Relaxed point defects in Ga2In4SbAs5 (Pmm2)

Each is one defect in a periodic cell, named by the atoms that it adds and removes. Nearby atoms may have rearranged, and its site needn't be the most stable one. Unless it was free, the lattice is the bulk crystal's, which may come from another functional.

In in place of one Sb atom (As20Ga8In17Sb3, charge -1, atomic moments summing to 0.6 μB), loosely relaxed in r2SCAN:
48
Lattice="-8.5313 0 6.0542 8.5313 0 6.0542 0 12.7827 0" pbc="T T T"
In 0.036 4.321 0.042
In 0.035 8.463 0.042
As -2.108 4.43 1.594
As 2.134 4.378 1.644
As -2.109 8.354 1.595
As 2.133 8.408 1.644
Ga 2.134 6.393 3.013
In 2.135 2.109 3.053
In -2.071 2.233 3.053
Ga -2.117 6.392 3.071
In -2.072 10.552 3.054
In 2.132 10.677 3.052
As -4.271 6.392 4.417
As 0.009 6.392 4.422
As 4.257 6.392 4.423
As -4.242 2.144 4.552
As -4.244 10.641 4.553
As 0.009 2.12 4.66
As 4.259 2.123 4.66
As 0.008 10.663 4.661
As 4.257 10.661 4.659
Ga -4.348 0.002 5.762
Ga -0.05 0 5.931
Ga 4.316 0.001 5.926
In -4.299 4.321 6.096
In -0.016 4.331 6.101
In 4.283 4.332 6.103
In -4.3 8.464 6.096
In -0.017 8.452 6.102
In 4.282 8.453 6.102
In -6.401 0.002 7.389
Sb -2.246 0.001 7.412
Sb 2.135 0.001 7.425
Sb 6.51 0.001 7.411
As -2.155 4.43 7.648
As 2.133 4.431 7.637
As -2.156 8.354 7.649
As 2.133 8.352 7.637
In -2.193 2.233 9.107
In 2.134 2.244 9.095
Ga -2.149 6.392 9.123
Ga 2.132 6.392 9.106
In 2.133 10.539 9.094
In -2.194 10.552 9.107
As 0.005 6.392 10.47
As -0.022 2.145 10.606
As -0.022 10.639 10.605
Ga 0.077 0 11.814

In in place of one As atom (As19Ga8In17Sb4, charge +2), relaxed in r2SCAN:
48
Lattice="-8.5313 0 6.0542 8.5313 0 6.0542 0 12.7827 0" pbc="T T T"
In 0.001 4.354 0.015
In 0.003 8.474 0.034
As -2.12 4.501 1.592
As 2.124 4.501 1.59
As -2.143 8.374 1.564
As 2.148 8.373 1.566
In -2.503 2.273 2.84
In 2.505 2.277 2.844
Ga -2.147 6.456 3.078
Ga 2.152 6.455 3.078
In -2.175 10.493 3.095
In 2.174 10.493 3.096
As -4.263 6.423 4.415
As 4.27 6.421 4.411
As 0.003 6.455 4.377
As 0 10.335 4.558
As -4.294 10.683 4.621
As 4.294 10.678 4.621
As -4.335 2.13 4.669
As 4.338 2.129 4.669
In 0.004 1.914 4.79
Ga -0.004 12.344 5.78
Ga -4.248 12.773 5.911
Ga 4.247 12.769 5.908
In 0.006 4.437 6.005
In -4.231 4.391 6.1
In 4.234 4.391 6.1
In -4.255 8.469 6.088
In 4.259 8.464 6.088
In 0.001 8.315 6.217
Sb -2.086 0.015 7.39
Sb 2.084 0.018 7.386
Sb -6.425 12.729 7.46
Sb 6.422 12.725 7.456
As -2.1 4.457 7.639
As 2.108 4.461 7.644
As -2.156 8.385 7.677
As 2.159 8.384 7.676
In -2.069 2.267 9.088
In 2.073 2.268 9.089
Ga -2.13 6.418 9.123
Ga 2.139 6.421 9.128
In -2.108 10.566 9.134
In 2.11 10.568 9.128
As 0.002 6.419 10.467
As 0.001 2.132 10.698
As 0.002 10.703 10.686
Ga 0 0.027 11.945

In in place of one As atom (As19Ga8In17Sb4, charge +4), relaxed in r2SCAN:
48
Lattice="-8.5313 0 6.0542 8.5313 0 6.0542 0 12.7827 0" pbc="T T T"
In 0.004 4.316 0.002
As -2.118 4.373 1.645
As 2.125 4.371 1.644
As -2.124 8.406 1.642
As 2.126 8.406 1.643
Ga -2.893 6.385 2.729
Ga 2.892 6.384 2.729
In -2.178 2.181 3.125
In 2.185 2.181 3.127
In -2.18 10.598 3.127
In 2.183 10.6 3.125
In -0.003 6.492 3.275
As -4.494 6.383 4.51
As 4.496 6.384 4.507
As -4.295 2.047 4.63
As 4.303 2.049 4.63
As 0.003 2.069 4.573
As -4.299 10.729 4.631
As 0.002 10.699 4.574
As 4.302 10.731 4.63
Ga 0.001 12.776 5.908
In -4.271 8.544 6.044
In 4.273 8.545 6.043
Ga -4.269 12.78 5.973
Ga 4.277 12.781 5.974
In -4.274 4.225 6.055
In 4.282 4.227 6.054
In 0.005 3.876 6.411
In 0.002 8.888 6.411
Sb -2.112 12.779 7.435
Sb 2.117 12.779 7.433
Sb -6.41 -0.001 7.452
Sb 6.417 12.779 7.454
As -2.186 4.413 7.667
As 2.194 4.412 7.669
As -2.191 8.361 7.668
As 2.194 8.36 7.668
In -2.113 2.199 9.144
In 2.12 2.198 9.146
Ga -2.017 6.386 9.104
Ga 2.022 6.386 9.105
In -2.116 10.577 9.143
In 2.119 10.577 9.142
As 0.002 6.387 10.486
As 0.002 2.102 10.695
As 0.002 10.68 10.692
Ga 0.002 -0.001 11.977
In 0.001 8.465 12.1

In in place of one As atom (As19Ga8In17Sb4, charge -2), loosely relaxed in r2SCAN:
48
Lattice="-8.5313 0 6.0542 8.5313 0 6.0542 0 12.7827 0" pbc="T T T"
In 0.002 4.314 0.025
In 0.001 8.424 0.026
In -2.083 2.238 3.026
In 2.085 2.239 3.026
Ga -2.19 6.367 2.961
Ga 2.186 6.37 2.967
In -2.085 10.499 3.027
In 2.086 10.5 3.026
In -0.004 6.358 4.287
As -4.264 6.367 4.377
As 4.264 6.368 4.378
As -4.21 2.052 4.585
As 0.001 2.144 4.64
As 4.212 2.05 4.585
As 0.001 10.593 4.638
As -4.214 10.679 4.584
As 4.215 10.68 4.584
Ga 0.001 12.759 5.763
Ga -4.227 12.756 5.913
Ga 4.229 12.757 5.914
In -4.198 4.28 6.025
In 4.2 4.279 6.023
In -4.2 8.452 6.027
In 4.2 8.453 6.027
In 0.002 4.382 6.146
In -0.001 8.35 6.134
Sb -6.403 12.761 7.409
Sb -2.083 12.757 7.42
Sb 2.085 12.757 7.42
Sb 6.405 12.759 7.409
As -6.33 4.382 7.548
As 6.331 4.38 7.545
As -6.331 8.356 7.549
As 6.332 8.357 7.548
As -2.149 4.361 7.702
As 2.152 4.361 7.701
As -2.148 8.369 7.699
As 2.148 8.368 7.698
In -2.157 2.186 9.141
In 2.16 2.186 9.141
Ga -2.153 6.367 9.13
Ga 2.152 6.367 9.129
In -2.156 10.544 9.137
In 2.157 10.543 9.137
As 0 6.369 10.444
As 0.002 2.087 10.658
As 0.001 10.648 10.658
Ga 0.001 12.758 11.925

In in place of one As atom (As19Ga8In17Sb4, charge -4), loosely relaxed in r2SCAN:
48
Lattice="-8.5313 0 6.0542 8.5313 0 6.0542 0 12.7827 0" pbc="T T T"
In 2.127 4.469 1.525
As -2.07 8.425 1.585
As 2.129 8.427 1.595
In -2.061 2.274 2.999
Ga -2.04 6.43 3.025
In 2.138 10.624 3.014
In 2.134 2.29 3.102
Ga 2.137 6.451 3.075
In -2.108 10.589 3.1
As -4.135 6.405 4.31
As -4.202 2.073 4.516
As 0.049 6.467 4.452
As 4.22 6.49 4.453
As -4.284 10.658 4.605
As 0.025 10.698 4.633
As 4.247 10.71 4.636
As -0.012 2.1 4.656
As 4.284 2.118 4.651
Ga -4.288 0.009 5.851
Ga -0.027 0.014 5.931
Ga 4.294 0.027 5.93
In -4.247 4.315 5.983
In 0.023 4.365 6.091
In 4.243 4.381 6.088
In -8.497 8.418 6.051
In -4.307 8.396 6.055
In -0.026 8.483 6.141
In 4.298 8.499 6.151
Sb 2.133 0.035 7.415
Sb 6.447 0.002 7.405
Sb -6.4 0.082 7.41
Sb -2.18 12.758 7.406
As -2.126 4.44 7.57
As 2.133 4.466 7.626
As 6.384 4.465 7.574
As -2.193 8.401 7.625
As 2.132 8.37 7.631
In -2.194 2.246 9.048
In 2.134 2.275 9.116
Ga -2.232 6.403 9.067
In -2.157 10.557 9.148
In 2.133 10.565 9.09
Ga 2.132 6.416 9.172
As -0.139 6.416 10.364
As -0.06 2.094 10.574
As 0.016 10.675 10.652
Ga 0.022 0.022 11.902
In -0.032 4.342 12.038

In in place of one As atom (As19Ga8In17Sb4, charge +3, atomic moments summing to 0.5 μB), relaxed in r2SCAN:
48
Lattice="-8.5313 0 6.0542 8.5313 0 6.0542 0 12.7827 0" pbc="T T T"
In 0.002 4.366 0.005
In 0.002 8.479 0.022
As -2.115 4.497 1.584
As 2.119 4.498 1.582
As -2.132 8.377 1.571
As 2.135 8.379 1.571
In -2.492 2.274 2.828
In 2.495 2.274 2.827
Ga -2.158 6.448 3.066
Ga 2.161 6.449 3.065
In -2.182 10.504 3.087
In 2.184 10.504 3.089
As -4.272 6.428 4.398
As 0.002 6.411 4.354
As 4.275 6.427 4.397
As 0.001 10.387 4.548
As -4.3 10.673 4.608
As 4.302 10.672 4.608
As -4.321 2.131 4.66
As 4.324 2.131 4.66
In 0.002 1.89 4.955
Ga -4.286 12.767 5.871
Ga 4.288 12.767 5.87
Ga 0 12.216 6.02
In -4.258 4.393 6.073
In 4.262 4.393 6.074
In 0.003 4.548 6.141
In -4.278 8.464 6.084
In 4.281 8.462 6.084
In 0.001 8.321 6.157
Sb -2.151 0.038 7.398
Sb 2.153 0.038 7.398
Sb -6.436 12.727 7.448
Sb 6.438 12.727 7.446
As -2.151 4.448 7.649
As -2.15 8.381 7.636
As 2.153 8.38 7.636
As 2.155 4.449 7.65
In -2.074 2.277 9.113
In 2.077 2.276 9.113
Ga -2.123 6.436 9.112
Ga 2.126 6.437 9.113
In -2.103 10.539 9.114
In 2.105 10.538 9.114
As 0.001 6.425 10.454
As 0.001 2.137 10.698
As 0.001 10.702 10.664
Ga 0.002 0.021 11.919

In in place of one As atom (As19Ga8In17Sb4, charge +1, atomic moments summing to 0.5 μB), relaxed in r2SCAN:
48
Lattice="-8.5313 0 6.0542 8.5313 0 6.0542 0 12.7827 0" pbc="T T T"
In 0.002 4.334 0.045
In 0.004 8.47 0.025
As -2.129 4.456 1.614
As 2.134 4.457 1.613
As -2.149 8.377 1.556
As 2.154 8.378 1.558
In -2.404 2.271 3.023
In 2.405 2.273 3.023
Ga -2.145 6.443 3.052
Ga 2.15 6.443 3.052
In -2.163 10.515 3.073
In 2.165 10.517 3.075
As -4.259 6.398 4.409
As 4.264 6.397 4.41
As 0.002 6.479 4.363
In 0.003 1.96 4.647
As 0.001 10.392 4.56
As -4.283 10.69 4.619
As 4.284 10.69 4.622
As -4.401 2.121 4.66
As 4.404 2.121 4.66
Ga -0.002 12.426 5.765
Ga 4.266 -0.001 5.919
Ga -4.265 12.781 5.918
In 0.001 4.443 5.965
In -4.251 4.361 6.106
In 4.254 4.359 6.107
In -4.25 8.463 6.069
In 4.254 8.461 6.07
In 0.001 8.35 6.194
Sb 2.087 0 7.379
Sb -2.088 12.781 7.38
Sb -6.41 12.774 7.477
Sb 6.412 12.773 7.476
As -2.097 4.446 7.621
As 2.1 4.446 7.621
As -2.153 8.38 7.675
As 2.156 8.378 7.674
In -2.054 2.25 9.068
In 2.056 2.251 9.069
Ga -2.134 6.402 9.117
Ga 2.138 6.402 9.118
In -2.119 10.57 9.134
In 2.119 10.57 9.131
As 0.002 6.395 10.474
As 0.001 2.126 10.692
As 0.002 10.709 10.688
Ga 0.002 0.031 11.969

In in place of one As atom (As19Ga8In17Sb4, charge -1, atomic moments summing to 0.6 μB), relaxed in r2SCAN:
48
Lattice="-8.5313 0 6.0542 8.5313 0 6.0542 0 12.7827 0" pbc="T T T"
In 0 4.322 0.048
In 0.001 8.412 0.043
As -2.177 4.399 1.559
As 2.178 4.4 1.559
As -2.176 8.341 1.555
As 2.177 8.341 1.555
In -2.116 2.212 3.026
In 2.118 2.212 3.025
In -2.118 10.523 3.027
In 2.119 10.524 3.027
Ga -2.285 6.374 3.052
Ga 2.285 6.374 3.053
In 0 6.364 4.316
As -4.356 6.366 4.397
As 4.357 6.366 4.398
As 0.001 2.047 4.584
As -4.236 2.069 4.588
As 4.238 2.068 4.587
As -4.238 10.662 4.588
As 0.001 10.685 4.583
As 4.239 10.662 4.588
Ga 0.001 12.756 5.842
Ga -4.239 12.757 5.888
Ga 4.241 12.756 5.887
In 4.238 4.279 6.05
In -4.238 8.451 6.049
In 4.239 8.451 6.049
In 0.001 4.223 6.055
In -4.237 4.28 6.05
In 0.001 8.51 6.052
Sb -6.397 12.757 7.39
Sb -2.111 12.757 7.424
Sb 2.112 12.758 7.424
Sb 6.398 12.757 7.391
As -2.128 4.37 7.647
As 2.13 4.37 7.647
As -2.129 8.362 7.644
As 2.13 8.362 7.644
In -2.142 2.204 9.126
In 2.144 2.204 9.126
Ga -2.097 6.368 9.082
Ga 2.097 6.367 9.082
In -2.142 10.528 9.125
In 2.143 10.528 9.124
As 0 6.365 10.448
As 0.001 2.106 10.665
As 0.001 10.63 10.664
Ga 0 12.759 11.911

Ga in place of one In atom (As20Ga9In15Sb4, charge -2), relaxed in r2SCAN:
48
Lattice="-8.5313 0 6.0542 8.5313 0 6.0542 0 12.7827 0" pbc="T T T"
In 0.023 8.389 0.04
As 1.868 4.454 1.454
As -2.024 4.409 1.634
As -2.123 8.325 1.614
As 2.147 8.365 1.622
In 2.144 2.359 2.988
Ga 2.173 6.299 3.013
In -2.131 10.556 3.021
In -2.109 2.272 3.138
Ga -2.111 6.339 3.116
In 2.161 10.553 3.088
As -4.255 6.376 4.44
As 0.046 6.4 4.432
As 4.281 6.373 4.405
As -4.262 2.135 4.646
As 0.06 2.103 4.624
As 4.238 2.103 4.592
As -4.253 10.68 4.607
As -0.003 10.676 4.605
As 4.312 10.665 4.617
Ga 7.318 4.293 5.243
Ga -4.279 0.01 5.893
Ga 0.009 0.002 5.894
Ga 4.264 0.009 5.874
In -0.007 4.326 6.097
In 4.348 4.309 6.124
In 4.287 8.43 6.065
In -4.279 8.461 6.076
In 0.014 8.461 6.081
In -4.394 4.339 6.188
Sb -2.132 0.032 7.423
Sb 6.402 0.046 7.433
Sb 2.143 12.779 7.435
Sb -6.396 0.008 7.458
As -2.157 4.402 7.626
As 2.15 4.424 7.646
As -2.131 8.358 7.629
As 2.156 8.378 7.636
In 2.154 2.239 9.127
Ga -2.068 6.371 9.123
Ga 2.164 6.411 9.118
In 2.124 10.549 9.141
In -2.112 10.554 9.082
In -2.076 2.25 9.187
As 0.078 6.344 10.473
As 0.092 2.127 10.72
As -0.02 10.64 10.69
Ga 0.019 0 11.935

Ga in place of one Sb atom (As20Ga9In16Sb3, charge +2), relaxed in r2SCAN:
48
Lattice="-8.5313 0 6.0542 8.5313 0 6.0542 0 12.7827 0" pbc="T T T"
In -0.027 4.373 0.071
In -0.035 8.401 0.07
As -2.173 4.422 1.591
As 2.132 4.496 1.567
As 2.124 8.271 1.565
As -2.18 8.358 1.592
In 2.155 2.289 2.895
In 2.123 10.472 2.902
In -2.119 2.259 3.071
Ga -2.147 6.389 3.051
Ga 2.128 6.385 3.108
In -2.134 10.516 3.083
As -4.264 6.386 4.406
As -0.014 6.383 4.402
As 4.272 6.385 4.397
As 0.041 2.099 4.548
As -4.296 2.147 4.642
As 4.235 2.107 4.571
As 0.025 10.659 4.562
As 4.223 10.667 4.565
As -4.315 10.643 4.656
Ga -4.008 0.009 5.727
Ga 0.03 12.775 5.804
Ga 4.216 12.777 5.82
In 0.023 4.319 6.064
In 4.238 4.333 6.069
In -4.239 4.371 6.125
In -4.248 8.406 6.121
In 0.019 8.439 6.072
In 4.235 8.444 6.065
Sb 2.116 12.774 7.41
Sb -2.088 12.777 7.477
Sb 6.329 12.775 7.47
As -2.094 4.407 7.648
As 2.129 4.41 7.647
As -2.103 8.355 7.645
As 2.129 8.359 7.648
Ga -6.233 12.764 7.673
In 2.139 2.216 9.083
Ga -2.125 6.382 9.1
Ga 2.129 6.384 9.108
In -2.146 10.51 9.144
In 2.127 10.55 9.085
In -2.13 2.254 9.154
As -0.011 6.385 10.458
As 0.054 2.138 10.713
As 0.039 10.629 10.706
Ga -0.294 12.775 11.768

Ga in place of one Sb atom (As20Ga9In16Sb3, charge +4), relaxed in r2SCAN:
48
Lattice="-8.5313 0 6.0542 8.5313 0 6.0542 0 12.7827 0" pbc="T T T"
In -0.049 4.366 0.087
In -0.082 8.384 0.068
As 2.132 8.404 1.536
As -2.17 4.469 1.602
As 2.132 4.477 1.551
As -2.194 8.345 1.606
In -2.109 10.52 3.017
In -2.164 2.326 3.071
Ga -2.145 6.402 3.09
Ga 2.132 6.415 3.069
In 2.133 10.331 3.303
In 2.133 2.628 3.353
As -4.272 6.38 4.423
As 0.003 6.427 4.39
As 4.261 6.427 4.391
As -0.057 2.139 4.63
As 4.322 2.14 4.629
As -4.313 2.173 4.647
As -4.321 10.648 4.639
As -0.057 10.719 4.636
As 4.322 10.72 4.636
Ga -3.873 0.042 5.655
Ga 0.02 0.047 5.896
Ga 4.239 0.048 5.894
In -4.219 4.365 6.141
In 0.021 4.392 6.097
In 4.245 4.392 6.098
In -4.185 8.383 6.122
In 0.029 8.451 6.081
In 4.234 8.452 6.081
Ga -6.396 11.223 6.457
Sb 2.13 0.06 7.417
Sb -2.075 0.042 7.51
Sb 6.337 0.041 7.507
As 2.133 4.446 7.659
As -2.097 4.469 7.655
As -2.074 8.343 7.662
As 2.132 8.356 7.652
In 2.133 10.575 9.003
In -2.1 2.328 9.127
In 2.133 2.269 9.097
Ga -2.121 6.399 9.147
Ga 2.134 6.401 9.128
In -2.156 10.519 9.071
As 0.008 6.381 10.477
As 0.048 2.172 10.703
As 0.056 10.649 10.695
Ga -0.388 0.043 11.714

Ga in place of one Sb atom (As20Ga9In16Sb3, charge +1, atomic moments summing to 0.6 μB), relaxed in r2SCAN:
48
Lattice="-8.5313 0 6.0542 8.5313 0 6.0542 0 12.7827 0" pbc="T T T"
In -0.001 4.37 0.065
In -0.006 8.399 0.066
As -2.16 4.414 1.575
As 2.138 4.459 1.591
As 2.133 8.312 1.59
As -2.164 8.359 1.577
In 2.105 2.202 2.894
In 2.094 10.57 2.892
Ga -2.144 6.386 3.04
In -2.114 2.26 3.076
Ga 2.126 6.387 3.085
In -2.12 10.511 3.082
As -4.252 6.385 4.421
As -0.014 6.384 4.408
As 4.269 6.385 4.4
As -4.263 2.124 4.627
As 0.032 2.109 4.575
As 4.223 2.096 4.564
As -4.27 10.651 4.632
As 0.027 10.657 4.578
As 4.217 10.674 4.56
Ga -0.003 12.775 5.828
Ga 4.223 12.775 5.835
Ga -4.242 -0.001 5.85
In -4.253 4.335 6.113
In 0.013 4.318 6.076
In 4.243 4.317 6.059
In -4.258 8.436 6.112
In 0.011 8.448 6.078
In 4.241 8.455 6.057
Sb -2.13 12.778 7.44
Sb 2.111 12.776 7.412
Sb 6.346 12.775 7.469
As 2.134 4.411 7.647
As 2.134 8.361 7.646
Ga -6.158 12.777 7.555
As -2.107 4.402 7.659
As -2.111 8.365 7.656
In -2.135 2.222 9.148
In 2.167 2.22 9.096
Ga -2.128 6.385 9.102
Ga 2.151 6.387 9.106
In -2.142 10.546 9.141
In 2.165 10.551 9.095
As 0.003 6.384 10.449
As 0.061 2.131 10.706
As 0.055 10.631 10.698
Ga -0.266 12.77 11.785

Ga in place of one Sb atom (As20Ga9In16Sb3, charge +3, atomic moments summing to 0.5 μB), relaxed in r2SCAN:
48
Lattice="-8.5313 0 6.0542 8.5313 0 6.0542 0 12.7827 0" pbc="T T T"
In -0.039 4.376 0.068
In -0.034 8.397 0.103
As 2.132 4.416 1.559
As -2.158 4.454 1.598
As 2.133 8.278 1.589
As -2.195 8.365 1.61
In -2.14 2.284 3.04
In 2.131 10.47 3.023
Ga -2.151 6.402 3.077
Ga 2.135 6.352 3.095
In -2.118 10.532 3.084
In 2.133 2.543 3.33
As -4.269 6.402 4.425
As -0.007 6.389 4.399
As 4.274 6.387 4.402
As -0.055 2.084 4.63
As 4.321 2.085 4.629
As -4.292 2.205 4.6
As 0.015 10.68 4.594
As 4.25 10.678 4.591
As -4.346 10.657 4.696
Ga -4.014 0.091 5.697
Ga 0.02 12.76 5.892
Ga 4.243 12.759 5.888
In -4.228 4.377 6.123
In 0.009 4.354 6.086
In 4.257 4.353 6.089
In 0.036 8.441 6.07
In 4.228 8.441 6.07
In -4.232 8.398 6.159
Ga -6.399 11.869 6.647
Sb 2.133 0.018 7.436
Sb -2.11 0.004 7.477
Sb 6.372 0.005 7.476
As 2.132 4.443 7.641
As -2.107 4.452 7.651
As -2.071 8.363 7.666
As 2.132 8.358 7.654
In -2.125 2.283 9.094
In 2.133 2.263 9.075
Ga -2.115 6.398 9.131
Ga 2.134 6.399 9.124
In -2.148 10.531 9.138
In 2.134 10.55 9.065
As 0.005 6.401 10.477
As 0.027 2.203 10.654
As 0.08 10.656 10.749
Ga -0.258 0.089 11.748

Ga in place of one As atom (As19Ga9In16Sb4, charge +2), relaxed in r2SCAN:
48
Lattice="-8.5313 0 6.0542 8.5313 0 6.0542 0 12.7827 0" pbc="T T T"
In 0.002 4.359 0.017
In 0.001 8.477 0.037
As -2.11 4.477 1.609
As 2.116 4.481 1.605
As -2.144 8.367 1.573
As 2.146 8.368 1.573
In -2.417 2.254 2.907
In 2.423 2.262 2.906
Ga -2.147 6.441 3.08
Ga 2.15 6.441 3.08
In -2.176 10.494 3.096
In 2.175 10.495 3.095
As -4.275 6.412 4.409
As 0.002 6.413 4.389
As 4.28 6.41 4.409
As -0.001 10.384 4.567
As -4.306 10.693 4.615
As 4.304 10.69 4.615
As -4.324 2.132 4.666
As 4.327 2.131 4.667
Ga 0.012 1.907 4.87
Ga -0.004 12.441 5.731
Ga -4.257 0.001 5.916
Ga 4.255 12.781 5.913
In 0.006 4.342 5.977
In -4.241 4.383 6.108
In 4.249 4.381 6.111
In -4.268 8.468 6.077
In 4.27 8.465 6.077
In 0.001 8.32 6.193
Sb -2.084 0.036 7.378
Sb 2.082 0.04 7.374
Sb -6.434 12.733 7.466
Sb 6.433 12.728 7.462
As -2.095 4.455 7.626
As 2.103 4.456 7.63
As -2.158 8.387 7.658
As 2.16 8.388 7.658
In -2.082 2.277 9.087
In 2.084 2.277 9.087
Ga -2.125 6.422 9.111
Ga 2.129 6.424 9.112
In -2.102 10.569 9.114
In 2.101 10.572 9.111
As 0.002 6.423 10.465
As 0.001 2.137 10.691
As 0.001 10.703 10.679
Ga 0.001 0.029 11.936

Ga in place of one As atom (As19Ga9In16Sb4, charge +4), relaxed in r2SCAN:
48
Lattice="-8.5313 0 6.0542 8.5313 0 6.0542 0 12.7827 0" pbc="T T T"
In 0 8.457 0.028
As -2.127 4.343 1.609
As 2.132 4.34 1.606
As -2.121 8.418 1.614
As 2.12 8.417 1.615
Ga -2.744 6.407 2.732
Ga 2.744 6.405 2.732
In -2.212 2.138 3.106
In 2.213 2.137 3.107
In -2.183 10.578 3.114
In 2.183 10.578 3.114
Ga 0.008 4.997 3.358
As -4.43 6.419 4.472
As 4.429 6.418 4.473
As -4.316 2.045 4.626
As 4.317 2.045 4.627
As 0 2.142 4.562
As -4.296 10.727 4.617
As 0 10.72 4.554
As 4.296 10.727 4.617
Ga 0 0.004 5.884
In -4.241 4.261 5.988
In 4.245 4.26 5.992
Ga -4.279 12.771 5.962
Ga 4.28 12.77 5.963
In -4.286 8.556 6.065
In 4.286 8.556 6.064
In 0.001 3.954 6.428
In -0.001 8.939 6.423
Sb -2.117 0.009 7.412
Sb 2.117 0.009 7.412
Sb -6.424 12.755 7.436
Sb 6.427 12.755 7.435
As -2.209 4.434 7.671
As 2.211 4.434 7.672
As -2.189 8.383 7.66
As 2.188 8.383 7.659
In -2.12 2.205 9.118
In 2.12 2.205 9.118
Ga -2.048 6.416 9.103
Ga 2.048 6.417 9.103
In -2.112 10.591 9.141
In 2.112 10.59 9.14
As 0 6.415 10.472
As 0 2.093 10.661
As 0 10.666 10.691
Ga 0.001 12.778 11.947
In 0.001 4.315 12.05

Ga in place of one As atom (As19Ga9In16Sb4, charge -4), loosely relaxed in r2SCAN:
48
Lattice="-8.5313 0 6.0542 8.5313 0 6.0542 0 12.7827 0" pbc="T T T"
As -2.128 4.444 1.511
Ga 2.122 4.414 1.558
As -2.098 8.394 1.573
As 2.135 8.399 1.595
In -2.104 2.275 3.024
In 2.13 2.35 3.021
Ga 2.137 6.325 2.969
Ga -2.035 6.39 3.039
In -2.121 10.57 3.085
In 2.133 10.584 3.055
As -4.126 6.396 4.349
As 4.191 6.439 4.413
As 0.075 6.454 4.408
As -4.233 2.124 4.568
As 0.014 2.141 4.605
As 4.25 2.128 4.599
As -4.283 10.686 4.601
As 0.006 10.701 4.638
As 4.262 10.693 4.636
Ga -4.289 0.025 5.866
Ga 4.296 0.041 5.895
Ga -0.021 0.05 5.894
In -8.506 8.415 6.049
In -4.29 8.434 6.04
In -8.449 4.364 6.07
In -4.36 4.375 6.076
In 0.016 4.381 6.078
In 4.247 4.364 6.077
In 4.273 8.449 6.117
In -0.005 8.458 6.12
Sb -6.396 0.047 7.436
Sb -2.159 0.003 7.405
Sb 6.433 0.009 7.407
Sb 2.136 0.058 7.397
As -2.143 4.451 7.564
As 2.132 4.494 7.627
As -2.171 8.398 7.627
As 2.135 8.381 7.636
In -2.165 2.277 9.07
In 2.132 2.293 9.115
Ga -2.233 6.394 9.094
In -2.142 10.571 9.14
In 2.129 10.591 9.082
Ga 2.137 6.435 9.207
As -0.138 6.39 10.401
As -0.038 2.114 10.616
As 0.014 10.67 10.662
Ga 0.03 0.017 11.916

Ga in place of one As atom (As19Ga9In16Sb4, charge +1, atomic moments summing to 0.5 μB), relaxed in r2SCAN:
48
Lattice="-8.5313 0 6.0542 8.5313 0 6.0542 0 12.7827 0" pbc="T T T"
In 0.003 8.471 0.031
In 0.003 4.334 0.05
As -2.117 4.433 1.638
As 2.124 4.434 1.635
As -2.151 8.373 1.567
As 2.154 8.374 1.569
In -2.299 2.264 3.109
In 2.302 2.267 3.108
Ga -2.145 6.43 3.057
Ga 2.151 6.429 3.057
In -2.163 10.518 3.076
In 2.164 10.522 3.076
As -4.275 6.385 4.405
As 4.28 6.384 4.407
As 0.002 6.452 4.373
As 0 10.447 4.57
As -4.296 10.698 4.616
As 4.296 10.698 4.619
Ga 0.009 1.959 4.66
As -4.379 2.121 4.657
As 4.383 2.12 4.655
Ga -0.005 12.543 5.7
Ga -4.27 0.006 5.926
Ga 4.27 0.008 5.927
In 0.002 4.35 5.911
In 4.271 4.347 6.119
In -4.265 4.35 6.117
In -4.263 8.46 6.057
In 4.264 8.459 6.059
In 0 8.364 6.175
Sb -2.079 0.013 7.366
Sb 2.076 0.017 7.363
Sb -6.419 0.007 7.492
Sb 6.423 0.005 7.494
As -2.087 4.432 7.598
As 2.091 4.433 7.598
As -2.155 8.379 7.659
As 2.156 8.379 7.659
In -2.065 2.251 9.066
In 2.069 2.253 9.066
Ga -2.12 6.396 9.099
Ga 2.124 6.397 9.099
In -2.112 10.572 9.118
In 2.111 10.574 9.114
As 0.002 6.395 10.475
As 0.002 2.129 10.686
As 0.001 10.711 10.686
Ga 0.001 0.033 11.97

Ga in place of one As atom (As19Ga9In16Sb4, charge +3, atomic moments summing to 0.5 μB), relaxed in r2SCAN:
48
Lattice="-8.5313 0 6.0542 8.5313 0 6.0542 0 12.7827 0" pbc="T T T"
In 0.003 8.467 0.029
As -2.125 8.463 1.612
As 2.134 8.47 1.606
As -2.101 4.4 1.668
As 2.103 4.404 1.661
Ga -2.717 6.473 2.781
Ga 2.693 6.481 2.791
In -2.201 2.164 3.127
In 2.2 2.168 3.121
In -2.148 10.617 3.135
In 2.146 10.62 3.134
Ga 0.02 5.03 3.56
As -4.439 6.444 4.485
As 4.431 6.445 4.483
As -4.325 2.072 4.641
As 0 2.065 4.592
As 4.321 2.073 4.641
As 0 10.63 4.609
As -4.311 10.711 4.594
As 4.313 10.711 4.591
Ga 0.001 12.698 5.91
Ga -4.279 12.761 5.937
Ga 4.281 12.76 5.936
In -4.256 4.293 6.027
In 4.262 4.294 6.028
In 0.014 8.362 5.965
In -4.245 8.568 6.103
In 4.257 8.57 6.104
In -0.001 3.969 6.381
Sb -6.415 0.002 7.436
Sb 6.416 0 7.437
Sb -2.128 12.779 7.418
Sb 2.129 12.778 7.417
As -2.093 8.374 7.593
As 2.108 8.379 7.602
As -2.197 4.44 7.674
As 2.196 4.442 7.672
In -2.117 2.205 9.115
In 2.115 2.208 9.112
Ga -2.063 6.453 9.082
Ga 2.053 6.452 9.084
In -2.082 10.551 9.094
In 2.082 10.555 9.101
As -0.004 6.426 10.464
As 0 2.12 10.674
As -0.002 10.677 10.689
Ga 0 0.01 11.952
In -0.002 4.352 12.082
